Relaxed structures: R-3m Sr3P2O8(01-12) on F-43m GaSb(110)

2 cells of Sr3P2O8(01-12) on 3 of GaSb(110), with [01-1-1] along [1-1-2]; the film is strained by +2.9% and −1.3% in the plane and −0.3% along its normal. The learned potential PET-MAD placed the film on the substrate, for up to three pairs of terminations. DFT then relaxed up to 6 Å on each side of the interface, with the rest of the substrate held and the rest of the film rigid, and the same atoms of each slab alone.

The interface (33 Ga, 80 O, 20 P, 33 Sb and 30 Sr atoms), relaxed in r2SCAN+rVV10:
196
Lattice="4.3202 6.1097 0 -8.6404 6.1097 0 0 0 60.48" pbc="T T F"
Sb -2.166 1.736 7.81
Sb -6.486 7.846 7.81
Sb -2.166 7.846 7.81
Ga -0.007 0.458 8.59
Ga -4.328 6.568 8.59
Ga -0.007 6.568 8.59
Ga -2.155 3.026 10.148
Ga -6.476 9.136 10.148
Ga -2.156 9.136 10.148
Sb -4.317 4.568 10.275
Sb 0.003 4.568 10.275
Sb -4.317 10.677 10.275
Ga 0.003 0.015 12.418
Sb -2.157 1.552 12.383
Ga -4.317 6.124 12.418
Ga 0.003 6.124 12.418
Sb -6.477 7.662 12.383
Sb -2.157 7.662 12.383
Ga -2.16 3.055 14.564
Ga 2.16 3.055 14.564
Sb -4.32 4.582 14.564
Sb 0 4.582 14.564
Ga -2.16 9.165 14.564
Sb -4.32 10.692 14.564
Ga 0 0 16.724
Sb -2.16 1.527 16.724
Ga -4.32 6.11 16.724
Ga 0 6.11 16.724
Sb -6.48 7.637 16.724
Sb -2.16 7.637 16.724
Ga -2.16 3.055 18.884
Ga 2.16 3.055 18.884
Sb -4.32 4.582 18.884
Sb 0 4.582 18.884
Ga -2.16 9.165 18.884
Sb -4.32 10.692 18.884
Ga 0 0 21.044
Sb -2.16 1.527 21.044
Ga -4.32 6.11 21.044
Ga 0 6.11 21.044
Sb -6.48 7.637 21.044
Sb -2.16 7.637 21.044
Ga -2.16 3.055 23.204
Ga 2.16 3.055 23.204
Sb -4.32 4.582 23.204
Sb 0 4.582 23.204
Ga -2.16 9.165 23.204
Sb -4.32 10.692 23.204
Ga 0.004 0.021 25.336
Ga -0.044 6.116 25.328
Sb -6.447 7.616 25.334
Ga -4.288 6.067 25.444
Sb 2.125 7.625 25.356
Sb -2.162 7.677 25.405
Ga 2.157 3.099 27.418
Sb -0.086 4.46 27.391
Sb -4.244 10.618 27.445
Ga -2.278 2.99 27.544
Sb -4.318 4.683 27.742
Ga -2.043 9.093 27.666
Ga 0.029 0.457 29.012
Ga -0.104 6.353 29.138
Sb -6.506 8.008 29.737
Ga -4.331 6.509 29.848
Sb 2.074 7.615 29.754
Sb -2.034 7.863 30.037
O -4.614 5.784 31.675
O -0.852 2.9 32.066
Sr -3.326 3.57 32.329
Sr 0.615 0.881 32.444
O 0.253 5.144 32.605
O -3.752 7.999 32.602
P -4.452 6.709 32.968
P -0.273 3.83 33.143
O -5.81 7.08 33.624
O -1.005 9.384 33.839
O -3.129 10.869 33.82
O 0.798 2.984 33.926
O 3.205 6.195 33.892
O 1.181 7.795 33.925
O -3.629 5.849 33.959
Sr -1.156 6.809 34.014
Sr -5.346 9.718 33.97
O -1.424 4.163 34.151
P -2.179 9.977 34.643
P 2.099 6.864 34.74
O -2.994 8.833 35.298
O 1.262 5.794 35.448
Sr -3.406 3.639 35.692
Sr -7.717 6.639 35.725
O -1.491 1.636 35.799
O -5.879 4.758 35.771
O -6.107 8.893 36.242
O -1.821 5.896 36.261
Sr 0.019 3.889 36.351
Sr -4.239 6.939 36.372
O -0.376 7.926 36.729
O -4.694 10.942 36.701
P -5.498 9.809 37.347
P -1.167 6.773 37.356
O 0.23 1.78 38.01
O -2.036 3.368 38.008
O -4.09 4.835 38.01
O -6.357 6.423 38.008
Sr 2.155 6.89 38.12
Sr -2.166 9.945 38.12
O 2.021 4.3 38.23
O -0.245 5.895 38.231
O -2.3 7.354 38.23
O -4.565 8.95 38.231
P -3.165 3.957 38.888
P -7.486 7.012 38.888
O -3.967 2.814 39.521
O -8.287 5.869 39.521
Sr -0.051 3.774 39.85
Sr -4.371 6.829 39.85
O -2.535 4.854 39.977
O -6.855 7.909 39.977
O 1.536 6.003 40.45
O -2.785 9.058 40.45
Sr -0.95 7.086 40.577
Sr -5.27 10.141 40.577
O -1.358 1.937 40.904
O -5.678 4.992 40.904
P 2.164 6.902 41.539
P -2.156 9.957 41.539
O 1.298 3.502 42.196
O -0.755 4.969 42.198
O -3.022 6.557 42.196
O -5.075 8.024 42.198
Sr -3.151 3.969 42.309
Sr -7.471 7.024 42.309
O 3.09 6.029 42.419
O 1.035 7.488 42.419
O -1.23 9.084 42.419
O -3.285 10.543 42.419
P 0.169 4.091 43.076
P -4.151 7.146 43.076
O -0.632 2.948 43.71
O -4.953 6.003 43.71
Sr -1.036 6.963 44.038
Sr -5.356 10.018 44.038
O 0.8 4.988 44.166
O -3.521 8.043 44.166
O -3.77 3.082 44.639
O -8.09 6.137 44.639
Sr 2.385 7.22 44.766
Sr -1.935 10.275 44.766
O -2.344 5.126 45.092
O -6.664 8.181 45.092
P -3.141 3.981 45.727
P -7.462 7.036 45.727
O 2.58 5.103 46.387
O 0.313 6.691 46.385
O -1.74 8.158 46.387
O -4.007 9.746 46.385
Sr 0.184 4.103 46.497
Sr -4.136 7.158 46.497
O 0.05 1.512 46.607
O -2.216 3.108 46.608
O -4.27 4.567 46.607
O -6.536 6.163 46.608
P -0.816 7.28 47.265
P -5.136 10.334 47.265
O -1.619 6.143 47.903
O -5.939 9.198 47.903
Sr 2.304 7.086 48.312
Sr -2.017 10.14 48.312
O -0.188 8.181 48.36
O -4.508 11.236 48.36
O -0.41 3.185 48.833
O -4.73 6.24 48.833
Sr -2.883 4.3 48.877
Sr -7.203 7.355 48.877
O 0.957 5.259 49.324
O -3.363 8.314 49.324
P 0.167 4.098 49.963
P -4.154 7.153 49.963
O -2.713 2.309 50.514
O -7.033 5.364 50.514
Sr -0.758 7.175 50.593
Sr -5.078 10.229 50.593
O -1.028 4.675 50.748
O -5.348 7.729 50.748
O 1.124 3.22 50.801
O -3.197 6.275 50.801
O 3.43 6.697 50.869
O -0.89 9.752 50.869
P 2.293 7.5 51.605
P -2.027 10.554 51.605
O 1.184 6.606 52.131
O -3.136 9.661 52.131
Sr -3.111 4.254 52.189
Sr -7.431 7.309 52.189
O -1.363 2.284 52.666
O -5.683 5.339 52.666

The strained slab of R-3m Sr3P2O8(01-12) alone (80 O, 20 P and 30 Sr atoms), relaxed in r2SCAN+rVV10:
130
Lattice="4.3202 6.1097 0 -8.6404 6.1097 0 0 0 34.56" pbc="T T F"
O -0.597 2.591 6.921
O -4.915 5.644 6.919
Sr -3.188 3.672 7.387
Sr -7.508 6.728 7.387
O 1.156 4.381 7.467
O -3.16 7.432 7.464
P 0.052 3.481 7.991
P -4.266 6.536 7.988
O -1.093 4.271 8.727
O -5.411 7.329 8.721
O 3.365 6.304 8.842
O 1.221 7.766 8.786
O -0.955 9.359 8.842
O -3.099 10.821 8.785
Sr -1.215 6.853 9.018
Sr -5.536 9.909 9.018
O 0.738 2.56 9.079
O -3.583 5.616 9.079
P 2.17 6.881 9.624
P -2.15 9.936 9.624
O 1.372 5.719 10.255
O -2.948 8.774 10.254
Sr -3.426 3.612 10.707
Sr -7.747 6.667 10.707
O -1.576 1.681 10.758
O -5.897 4.736 10.758
O -1.805 5.835 11.239
O -6.125 8.89 11.239
Sr 0.033 3.886 11.269
Sr -4.287 6.941 11.268
O -0.378 7.876 11.667
O -4.699 10.93 11.667
P -1.175 6.743 12.328
P -5.495 9.797 12.328
O 0.237 1.771 12.984
O -2.03 3.359 12.982
O -4.083 4.826 12.984
O -6.35 6.414 12.982
Sr 2.161 6.881 13.094
Sr -2.159 9.936 13.094
O 2.027 4.29 13.204
O -0.238 5.886 13.205
O -2.293 7.345 13.204
O -4.559 8.941 13.205
P -3.159 3.948 13.862
P -7.479 7.003 13.862
O -3.961 2.805 14.495
O -8.281 5.86 14.495
Sr -0.044 3.765 14.824
Sr -4.365 6.82 14.824
O -2.529 4.845 14.952
O -6.849 7.9 14.952
O 1.542 5.994 15.424
O -2.778 9.049 15.424
Sr -0.944 7.077 15.551
Sr -5.264 10.132 15.551
O -1.352 1.928 15.878
O -5.672 4.983 15.878
P 2.171 6.893 16.513
P -2.15 9.948 16.513
O 1.305 3.493 17.171
O -0.749 4.96 17.172
O -3.015 6.548 17.171
O -5.069 8.015 17.172
Sr -3.145 3.96 17.283
Sr -7.465 7.015 17.283
O 3.096 6.02 17.394
O 1.042 7.479 17.393
O -1.224 9.075 17.394
O -3.279 10.534 17.393
P 0.176 4.082 18.05
P -4.144 7.137 18.05
O -0.626 2.939 18.684
O -4.946 5.994 18.684
Sr -1.03 6.954 19.012
Sr -5.35 10.009 19.012
O 0.806 4.979 19.14
O -3.514 8.034 19.14
O -3.764 3.073 19.613
O -8.084 6.128 19.613
Sr 2.391 7.211 19.74
Sr -1.929 10.265 19.74
O -2.337 5.117 20.067
O -6.658 8.171 20.067
P -3.135 3.972 20.702
P -7.455 7.027 20.702
O 2.586 5.094 21.361
O 0.319 6.682 21.359
O -1.734 8.149 21.361
O -4.001 9.736 21.359
Sr 0.19 4.094 21.471
Sr -4.13 7.149 21.471
O 0.056 1.503 21.582
O -2.209 3.099 21.582
O -4.264 4.558 21.582
O -6.529 6.154 21.582
P -0.81 7.271 22.239
P -5.13 10.325 22.239
O -1.613 6.134 22.878
O -5.933 9.189 22.878
Sr 2.31 7.077 23.286
O -0.181 8.172 23.334
Sr -2.01 10.131 23.286
O -4.502 11.227 23.334
O -0.404 3.176 23.808
O -4.724 6.231 23.808
Sr -2.876 4.291 23.851
Sr -7.197 7.346 23.851
O 0.963 5.25 24.299
O -3.357 8.305 24.299
P 0.173 4.089 24.937
P -4.147 7.144 24.937
O -2.707 2.3 25.488
O -7.027 5.355 25.488
Sr -0.751 7.165 25.567
Sr -5.072 10.22 25.567
O -1.021 4.665 25.722
O -5.342 7.72 25.722
O 1.13 3.211 25.775
O -3.19 6.266 25.775
O 3.436 6.688 25.843
O -0.884 9.742 25.843
P 2.299 7.491 26.58
P -2.021 10.545 26.58
O 1.19 6.597 27.105
O -3.13 9.652 27.105
Sr -3.105 4.245 27.164
Sr -7.425 7.3 27.164
O -1.357 2.275 27.64
O -5.677 5.33 27.64
